Relaxed structures from a DFT study of these cases:
- the reaction O-H* + MoO2Cl2 → O-MoO2Cl* + HCl on amorphous HfO2 with 6.7 OH per nm²
- the reaction O-H* + MoO2Cl2 → O-MoOCl2(OH)* on amorphous HfO2 with 6.7 OH per nm²
- MoO2Cl2 adsorbed on amorphous HfO2 with 6.7 OH per nm²
- the reaction MoO2Cl2 → MoO2Cl* + Cl* on amorphous HfO2 with 6.7 OH per nm²

They can include metastable forms and reference structures, such as a clean host or a free molecule. Learned potentials proposed many of the starting structures, and made any amorphous part.

A slab (H14Hf28O63), relaxed in r2SCAN+rVV10 with the first 49 atoms held:
105
Lattice="11.0452 0 0 -0.3012 10.8186 0 0 0 32.5" pbc="T T F"
H 3.936 6.808 6
O 4.147 7.473 6.655
H 0.503 1.544 7.021
H 2.618 3.776 7.005
O 1.034 0.885 7.479
O 1.971 3.436 7.627
H 6.892 8.544 7.691
O 1.544 9.102 7.869
O 9.528 8.735 8.066
Hf 3.057 7.979 8.209
H 4.377 10.627 8.22
O 2.018 6.307 8.3
O 4.565 9.685 8.312
O 6.901 8.257 8.61
Hf -0.088 9.996 8.559
O 10.165 4.413 8.75
Hf 2.333 1.742 8.914
O 4.261 1.958 8.916
Hf 1.026 4.792 8.981
H 6.879 6.044 8.958
O 9.872 0.572 9.287
O 6.962 5.309 9.578
O 7.571 2.533 9.751
Hf 8.725 8.243 9.782
O 1.72 0.124 9.932
Hf 5.617 9.168 10.042
O 1.548 3.061 10.13
Hf 8.717 4.309 10.109
O 3.958 7.954 10.117
Hf 5.618 2.347 10.356
O 9.403 6.454 10.389
O 10.53 9.066 10.431
O 5.564 0.263 10.567
Hf 8.797 1.012 10.78
O 7.66 9.826 10.836
O 0.983 5.385 10.872
O 5.046 4.194 10.951
O 6.887 7.56 10.973
O 9.74 2.813 11.216
Hf 6.206 5.764 11.69
O 1.466 8.172 11.661
Hf 0.733 10.249 11.7
Hf -0.152 6.857 11.828
Hf 0.517 3.438 11.92
O 7.726 4.499 11.956
O 4.279 2.079 12.061
O 6.846 1.814 12.203
Hf 3.387 7.977 12.179
O 5.192 9.052 12.168
O 9.962 0.167 12.26
O 0.986 1.481 12.341
O 4.173 6.113 12.332
O 2.795 10.181 12.55
Hf 5.156 0.299 12.636
O 10.295 5.038 12.593
Hf 7.383 8.694 12.745
Hf 4.031 3.994 12.775
O 9.407 8.094 12.793
O 2.088 3.901 13.16
O 6.737 6.885 13.467
O 6.696 10.459 13.484
Hf 7.482 3.129 13.607
O 5.78 4.257 13.611
O 0.451 9.905 13.729
O 0.391 6.87 13.914
Hf 10.79 1.064 13.989
O -0.068 3.155 14.222
O 3.016 8.111 14.24
O 8.862 1.729 14.262
O 4.443 0.128 14.533
Hf 10.227 5.15 14.579
O 8.282 4.701 14.808
Hf 10.156 8.599 14.752
O 7.937 8.76 14.84
Hf 2.25 10.088 14.759
H 5.786 4.885 14.926
O 3.203 5.214 15.045
Hf 7.91 0.133 15.138
O 1.568 1.225 15.073
O 6.56 1.866 15.074
O 3.896 2.85 15.227
Hf 1.867 3.329 15.153
Hf 7.433 6.69 15.377
Hf 1.922 6.804 15.361
O 9.626 10.52 15.391
O 9.471 6.838 15.615
O 0.747 5.045 15.82
O 5.872 5.33 15.846
O 0.994 8.622 15.861
Hf 4.922 1.347 16.069
O 3.107 10.704 16.711
O 6.243 10.721 16.708
Hf 4.194 4.702 16.824
O 6.698 7.622 16.992
H 6.144 9.802 17.014
O 2.372 3.585 17.236
O 2.945 6.495 17.182
H 2.782 -0.001 17.432
O 5.053 2.825 17.563
H 1.688 4.149 17.617
H 6.191 7.066 17.599
H 3.029 7.067 17.946
H 5.5 2.978 18.399
O 4.969 5.324 18.564
H 4.723 5.946 19.246

A slab (Cl2H14Hf28MoO65), relaxed in r2SCAN+rVV10 with the first 49 atoms held:
110
Lattice="11.0452 0 0 -0.3012 10.8186 0 0 0 32.5" pbc="T T F"
H 3.936 6.808 6
O 4.146 7.474 6.655
H 0.503 1.544 7.021
H 2.618 3.776 7.005
O 1.034 0.885 7.479
O 1.971 3.436 7.627
H 6.892 8.544 7.691
O 1.544 9.102 7.87
O 9.528 8.735 8.066
Hf 3.057 7.979 8.209
H 4.377 10.627 8.22
O 2.018 6.307 8.3
O 4.565 9.685 8.312
O 6.901 8.256 8.61
Hf -0.088 9.996 8.558
O 10.165 4.413 8.75
Hf 2.333 1.742 8.914
O 4.261 1.958 8.916
Hf 1.026 4.792 8.981
H 6.879 6.044 8.958
O 9.872 0.572 9.287
O 6.962 5.309 9.578
O 7.57 2.533 9.751
Hf 8.725 8.243 9.782
O 1.72 0.124 9.932
Hf 5.617 9.168 10.042
O 1.548 3.061 10.13
Hf 8.717 4.309 10.109
O 3.958 7.954 10.117
Hf 5.618 2.347 10.356
O 9.403 6.454 10.39
O 10.53 9.066 10.431
O 5.564 0.263 10.567
Hf 8.797 1.012 10.78
O 7.66 9.826 10.836
O 0.983 5.385 10.872
O 5.046 4.194 10.951
O 6.887 7.56 10.973
O 9.74 2.813 11.216
Hf 6.206 5.764 11.69
O 1.466 8.172 11.661
Hf 0.732 10.249 11.7
Hf -0.152 6.857 11.828
Hf 0.517 3.438 11.92
O 7.726 4.499 11.956
O 4.279 2.08 12.061
O 6.846 1.814 12.203
Hf 3.387 7.977 12.179
O 5.192 9.052 12.168
O 9.96 0.169 12.26
O 0.981 1.479 12.338
O 4.179 6.119 12.331
Hf 5.159 0.301 12.636
O 10.295 5.039 12.589
O 2.801 10.182 12.551
Hf 4.018 4 12.758
O 9.405 8.114 12.795
Hf 7.381 8.679 12.766
O 2.082 3.872 13.158
O 6.79 6.85 13.488
O 6.69 10.449 13.506
Hf 7.483 3.128 13.603
O 5.772 4.249 13.584
O 0.455 9.918 13.728
O 0.406 6.871 13.898
Hf 10.782 1.066 13.985
O -0.082 3.155 14.219
O 3.023 8.128 14.244
O 8.85 1.721 14.265
O 4.424 0.203 14.527
Hf 10.233 5.156 14.573
Hf 10.158 8.614 14.747
O 8.283 4.709 14.777
H 5.748 4.931 14.815
Hf 2.256 10.107 14.758
O 7.913 8.744 14.886
O 3.185 5.226 14.977
O 1.564 1.237 15.07
O 6.552 1.881 15.078
Hf 7.898 0.137 15.159
Hf 1.845 3.333 15.154
O 3.888 2.901 15.262
Hf 7.461 6.641 15.424
Hf 1.917 6.828 15.365
O 9.613 10.523 15.384
O 9.495 6.852 15.563
O 5.82 5.376 15.745
O 0.753 5.05 15.813
O 0.991 8.638 15.851
Hf 4.917 1.384 16.089
Hf 4.177 4.726 16.721
O 3.14 10.707 16.698
O 6.235 10.814 16.755
O 6.493 7.623 17.012
O 2.982 6.494 17.143
O 2.4 3.595 17.232
H 6.053 9.964 17.181
O 5.151 2.934 17.547
H 2.627 10.632 17.507
H 1.724 4.119 17.677
Cl 8.104 5.513 17.938
H 3.21 7.037 17.907
H 5.989 3.102 17.991
O 5.047 5.591 18.437
Mo 6.489 7.242 18.785
H 5.203 5.032 19.207
Cl 4.594 8.535 19.261
O 7.646 8.293 19.392
O 6.522 6.113 20.36
H 7.224 6.323 20.985

A slab (ClH13Hf28MoO65), relaxed in r2SCAN+rVV10 with the first 49 atoms held:
108
Lattice="11.0452 0 0 -0.3012 10.8186 0 0 0 32.5" pbc="T T F"
H 3.936 6.808 6
O 4.146 7.474 6.655
H 0.503 1.544 7.021
H 2.618 3.776 7.006
O 1.034 0.885 7.479
O 1.971 3.436 7.627
H 6.892 8.544 7.691
O 1.544 9.102 7.87
O 9.528 8.735 8.066
Hf 3.057 7.979 8.209
H 4.377 10.627 8.22
O 2.018 6.307 8.3
O 4.565 9.685 8.312
O 6.901 8.256 8.61
Hf -0.088 9.996 8.558
O 10.165 4.413 8.75
Hf 2.333 1.742 8.914
O 4.261 1.958 8.916
Hf 1.026 4.792 8.981
H 6.879 6.044 8.958
O 9.872 0.572 9.287
O 6.962 5.309 9.578
O 7.57 2.533 9.751
Hf 8.725 8.243 9.782
O 1.72 0.124 9.932
Hf 5.617 9.168 10.042
O 1.548 3.061 10.13
Hf 8.717 4.309 10.109
O 3.958 7.954 10.117
Hf 5.618 2.347 10.356
O 9.403 6.454 10.39
O 10.53 9.066 10.431
O 5.564 0.263 10.567
Hf 8.797 1.012 10.78
O 7.66 9.826 10.836
O 0.983 5.385 10.872
O 5.046 4.194 10.951
O 6.887 7.56 10.973
O 9.74 2.813 11.216
Hf 6.206 5.764 11.69
O 1.466 8.172 11.661
Hf 0.732 10.249 11.7
Hf -0.152 6.857 11.828
Hf 0.517 3.438 11.92
O 7.726 4.499 11.956
O 4.279 2.08 12.061
O 6.846 1.814 12.203
Hf 3.387 7.977 12.179
O 5.192 9.052 12.168
O 9.947 0.173 12.267
O 0.975 1.475 12.345
O 4.198 6.135 12.345
Hf 5.151 0.308 12.633
O 10.291 5.042 12.582
O 2.785 10.178 12.557
O 9.404 8.128 12.802
Hf 7.388 8.695 12.752
Hf 4.069 4.003 12.852
O 2.096 3.891 13.138
O 6.843 6.83 13.415
O 6.699 10.462 13.487
Hf 7.445 3.139 13.586
O 5.812 4.332 13.698
O 0.437 9.914 13.735
O 0.39 6.874 13.9
Hf 10.771 1.066 13.989
O -0.062 3.156 14.21
O 8.847 1.735 14.289
O 3.059 8.126 14.271
O 4.438 0.131 14.529
Hf 10.259 5.148 14.56
O 8.315 4.676 14.77
Hf 10.117 8.592 14.755
Hf 2.241 10.106 14.758
O 3.237 5.281 14.89
O 7.852 8.708 14.903
O 3.934 2.904 15.041
O 1.569 1.244 15.081
O 6.541 1.876 15.056
Hf 1.888 3.339 15.125
Hf 7.878 0.143 15.152
H 4.778 7.327 15.248
Hf 7.388 6.512 15.305
Hf 1.897 6.826 15.365
O 9.584 10.502 15.377
O 9.444 6.811 15.553
O 0.785 5.043 15.792
O 5.345 6.778 15.812
O 0.976 8.625 15.844
Hf 4.878 1.414 16.038
Hf 4.388 4.883 16.528
H 7.087 4.164 16.661
O 6.601 4.996 16.656
O 3.107 10.744 16.704
O 6.506 0.033 16.75
O 2.621 3.705 17.102
O 2.918 6.459 17.119
H 6.043 10.04 17.244
O 5.125 2.939 17.425
H 2.513 10.813 17.457
H 2.001 4.247 17.601
H 3.103 6.868 17.966
Cl 7.645 7.465 17.976
H 5.752 3.04 18.156
O 4.781 5.515 18.531
Mo 6.488 5.686 19.057
O 7.22 4.143 19.176
O 6.45 6.324 20.617

A slab (ClH13Hf28MoO65), relaxed in r2SCAN+rVV10 with the first 49 atoms held:
108
Lattice="11.0452 0 0 -0.3012 10.8186 0 0 0 32.5" pbc="T T F"
H 3.936 6.808 6
O 4.147 7.473 6.655
H 0.503 1.544 7.021
H 2.618 3.776 7.005
O 1.034 0.885 7.479
O 1.971 3.436 7.627
H 6.892 8.544 7.691
O 1.544 9.102 7.869
O 9.528 8.735 8.066
Hf 3.057 7.979 8.209
H 4.377 10.627 8.22
O 2.018 6.307 8.3
O 4.565 9.685 8.312
O 6.901 8.257 8.61
Hf -0.088 9.996 8.559
O 10.165 4.413 8.75
Hf 2.333 1.742 8.914
O 4.261 1.958 8.916
Hf 1.026 4.792 8.981
H 6.879 6.044 8.958
O 9.872 0.572 9.287
O 6.962 5.309 9.578
O 7.571 2.533 9.751
Hf 8.725 8.243 9.782
O 1.72 0.124 9.932
Hf 5.617 9.168 10.042
O 1.548 3.061 10.13
Hf 8.717 4.309 10.109
O 3.958 7.954 10.117
Hf 5.618 2.347 10.356
O 9.403 6.454 10.389
O 10.53 9.066 10.431
O 5.564 0.263 10.567
Hf 8.797 1.012 10.78
O 7.66 9.826 10.836
O 0.983 5.385 10.872
O 5.046 4.194 10.951
O 6.887 7.56 10.973
O 9.74 2.813 11.216
Hf 6.206 5.764 11.69
O 1.466 8.172 11.661
Hf 0.733 10.249 11.7
Hf -0.152 6.857 11.828
Hf 0.517 3.438 11.92
O 7.726 4.499 11.956
O 4.279 2.079 12.061
O 6.846 1.814 12.203
Hf 3.387 7.977 12.179
O 5.192 9.052 12.168
O 9.981 0.176 12.235
O 1.008 1.487 12.337
O 4.176 6.117 12.337
Hf 5.166 0.293 12.633
O 10.287 5.04 12.581
O 2.788 10.19 12.558
Hf 4.039 3.976 12.806
Hf 7.42 8.68 12.758
O 9.406 8.089 12.868
O 2.081 3.969 13.154
O 6.758 6.866 13.441
O 6.736 10.457 13.467
Hf 7.47 3.14 13.578
O 5.793 4.314 13.626
O 0.437 9.895 13.747
O 0.411 6.85 13.93
Hf 10.779 1.072 13.962
O -0.058 3.153 14.185
O 3.042 8.108 14.234
O 8.85 1.765 14.255
O 4.49 0.053 14.539
Hf 10.278 5.136 14.562
Hf 2.258 10.078 14.749
O 8.297 4.719 14.781
H 5.694 5.022 14.924
Hf 10.186 8.64 14.923
O 7.861 8.705 14.933
O 6.533 1.876 15.015
O 3.881 2.812 14.995
Hf 7.88 0.169 15.134
O 1.547 1.224 15.072
Hf 1.881 3.307 15.12
O 3.26 5.239 15.078
Hf 7.484 6.592 15.302
Hf 1.953 6.787 15.344
O 9.574 10.569 15.305
O 9.509 6.772 15.638
O 0.79 5.009 15.796
O 5.827 5.471 15.843
O 1.069 8.632 15.859
Hf 4.872 1.402 15.996
O 3.098 10.772 16.696
O 6.537 0.063 16.757
Hf 4.182 4.798 16.902
O 2.443 3.537 17.195
O 2.895 6.516 17.216
O 9.765 8.84 17.225
O 7.393 7.165 17.343
H 6.077 10.072 17.253
H 2.759 0.094 17.401
O 5.065 2.898 17.467
H 1.722 4.022 17.617
H 2.821 6.971 18.056
Mo 8.958 7.595 18.12
H 5.612 2.998 18.251
O 4.962 5.383 18.602
Cl 10.311 5.829 18.651
H 5.368 6.191 18.915
O 8.553 8.276 19.606

A slab (Cl2H14Hf28MoO65), relaxed in r2SCAN+rVV10 with the first 49 atoms held:
110
Lattice="11.0452 0 0 -0.3012 10.8186 0 0 0 32.5" pbc="T T F"
H 3.936 6.808 6
O 4.146 7.474 6.655
H 0.503 1.544 7.021
H 2.618 3.776 7.006
O 1.034 0.885 7.479
O 1.971 3.436 7.627
H 6.892 8.544 7.691
O 1.544 9.102 7.87
O 9.528 8.735 8.066
Hf 3.057 7.979 8.209
H 4.377 10.627 8.22
O 2.018 6.307 8.3
O 4.565 9.685 8.312
O 6.901 8.256 8.61
Hf -0.088 9.996 8.558
O 10.165 4.413 8.75
Hf 2.333 1.742 8.914
O 4.261 1.958 8.916
Hf 1.026 4.792 8.981
H 6.879 6.044 8.958
O 9.872 0.572 9.287
O 6.962 5.309 9.578
O 7.57 2.533 9.751
Hf 8.725 8.243 9.782
O 1.72 0.124 9.932
Hf 5.617 9.168 10.042
O 1.548 3.061 10.13
Hf 8.717 4.309 10.109
O 3.958 7.954 10.117
Hf 5.618 2.347 10.356
O 9.403 6.454 10.39
O 10.53 9.066 10.431
O 5.564 0.263 10.567
Hf 8.797 1.012 10.78
O 7.66 9.826 10.836
O 0.983 5.385 10.872
O 5.046 4.194 10.951
O 6.887 7.56 10.973
O 9.74 2.813 11.216
Hf 6.206 5.764 11.69
O 1.466 8.172 11.661
Hf 0.732 10.249 11.7
Hf -0.152 6.857 11.828
Hf 0.517 3.438 11.92
O 7.726 4.499 11.956
O 4.279 2.08 12.061
O 6.846 1.814 12.203
Hf 3.387 7.977 12.179
O 5.192 9.052 12.168
O 9.948 0.173 12.267
O 0.979 1.475 12.335
O 4.175 6.119 12.326
Hf 5.172 0.309 12.646
O 10.285 5.036 12.578
O 2.794 10.174 12.559
Hf 4.018 4.004 12.757
O 9.397 8.113 12.793
Hf 7.38 8.683 12.767
O 2.082 3.873 13.16
O 6.767 6.858 13.495
O 6.692 10.444 13.516
Hf 7.475 3.124 13.602
O 5.771 4.252 13.574
O 0.446 9.911 13.726
O 0.4 6.866 13.887
Hf 10.78 1.062 13.986
O -0.084 3.148 14.207
O 8.849 1.728 14.293
O 3.051 8.115 14.264
O 4.428 0.166 14.533
Hf 10.215 5.149 14.559
Hf 10.149 8.608 14.747
O 8.264 4.711 14.795
Hf 2.249 10.095 14.76
H 5.787 4.84 14.866
O 7.918 8.747 14.901
O 6.499 1.871 14.994
O 3.202 5.221 14.983
O 1.568 1.228 15.066
Hf 7.906 0.147 15.173
Hf 1.844 3.322 15.155
O 3.885 2.893 15.289
Hf 7.421 6.651 15.426
Hf 1.905 6.805 15.354
O 9.616 10.523 15.388
O 9.469 6.836 15.527
O 0.74 5.044 15.792
O 5.866 5.266 15.797
O 0.987 8.619 15.842
Hf 4.92 1.367 16.084
H 5.068 8.012 16.165
O 5.901 7.771 16.595
Hf 4.16 4.711 16.748
O 3.163 10.66 16.692
O 6.637 0.184 16.829
O 2.927 6.455 17.145
O 2.356 3.601 17.227
H 2.708 10.514 17.526
O 5.057 2.883 17.587
H 6.403 10.373 17.577
H 1.684 4.146 17.654
H 3.116 7.044 17.894
Cl 7.923 6.401 18.011
H 5.689 2.874 18.309
O 5.024 5.66 18.413
O 4.202 8.306 18.641
Mo 5.816 7.773 18.664
O 6.726 9.205 18.799
H 5.673 5.137 18.894
Cl 6.135 7.014 20.813
